Relaxed structures: MgS0.0625Te0.9375/MgSe0.25Te0.75 on CdTe(001)

Each layer is strained to the substrate's lattice, and an alloy is one quasirandom cell.

A superlattice of the two layers (Mg48S2Se6Te40), relaxed in r2SCAN:
96
Lattice="9.232 0 0 0 9.232 0 0 0 36.63" pbc="T T T"
Mg 0.063 4.511 0.628
Mg 4.564 4.626 0.726
Mg 0.201 0.097 0.85
Mg 4.412 9.226 0.95
Te 6.949 0.012 2.22
Te 6.956 4.603 2.185
S 2.28 0.018 2.292
Te 2.28 4.607 2.305
Mg 2.275 7.115 3.646
Mg 2.304 2.125 3.675
Mg 6.928 2.308 3.788
Mg 6.948 6.924 3.76
Te 0.03 2.286 5.319
Te 4.586 2.286 5.306
Te 0.028 6.947 5.319
Te 4.583 6.948 5.263
Mg 9.225 0.001 6.92
Mg 0.014 4.616 6.882
Mg 4.601 4.627 6.86
Mg 4.621 9.221 6.898
Te 2.313 4.617 8.471
Te 6.918 4.617 8.481
Te 2.313 9.23 8.48
Te 6.917 9.231 8.492
Mg 2.309 2.312 10.052
Mg 6.923 2.293 10.092
Mg 2.308 6.919 10.052
Mg 6.924 6.939 10.092
Te 0.024 2.276 11.665
Te 4.592 2.277 11.66
Te 0.024 6.955 11.66
Te 4.592 6.955 11.657
Mg 0.003 4.618 13.192
Mg 4.615 4.617 13.182
Mg 0.186 9.227 13.307
Mg 4.429 9.23 13.297
Te 2.314 4.621 14.746
S 2.314 9.229 14.673
Te 6.917 9.226 14.662
Te 6.919 4.621 14.772
Mg 2.315 2.104 16.062
Mg 2.326 7.129 16.076
Mg 6.918 2.257 16.282
Mg 6.906 6.977 16.299
Te 0.072 2.237 17.735
Te 0.072 6.994 17.736
Te 4.543 2.238 17.759
Te 4.541 6.995 17.802
Mg 0.055 4.618 19.213
Mg 4.56 4.597 19.272
Mg 0.132 9.229 19.41
Mg 4.479 0.026 19.468
Te 6.948 0.018 20.844
Te 6.949 4.595 20.772
Se 2.278 0.02 20.907
Te 2.28 4.6 20.883
Mg 2.288 7.036 22.302
Mg 2.184 2.203 22.368
Mg 7.052 2.319 22.42
Mg 6.937 6.909 22.354
Te 4.605 2.298 23.813
Se 0.015 2.293 23.85
Te 0.012 6.932 23.926
Te 4.6 6.934 23.892
Mg 9.226 0.143 25.347
Mg 0.011 4.467 25.328
Mg 4.62 0.038 25.436
Mg 4.609 4.578 25.418
Te 2.284 0.073 26.966
Te 6.946 0.069 26.97
Te 2.286 4.546 26.96
Te 6.948 4.541 26.968
Mg 2.298 6.921 28.422
Mg 6.932 6.93 28.441
Mg 2.31 2.317 28.645
Mg 6.921 2.291 28.666
Se 0.012 2.295 29.955
Se 4.603 2.296 29.966
Te 0.009 6.935 30
Te 4.605 6.938 30.009
Mg 0.104 0.135 31.415
Mg 4.629 4.47 31.402
Mg 9.218 4.48 31.367
Mg 4.507 0.152 31.454
Se 2.285 0.083 32.852
Te 6.942 0.076 32.881
Te 2.29 4.55 32.919
Te 6.943 4.54 32.998
Mg 2.295 7.066 34.209
Mg 2.19 2.181 34.415
Mg 6.936 6.976 34.41
Mg 7.052 2.242 34.62
Te 4.549 2.236 35.933
Te 0.074 6.993 35.899
Te 4.544 6.999 35.879
Se 0.077 2.235 35.957
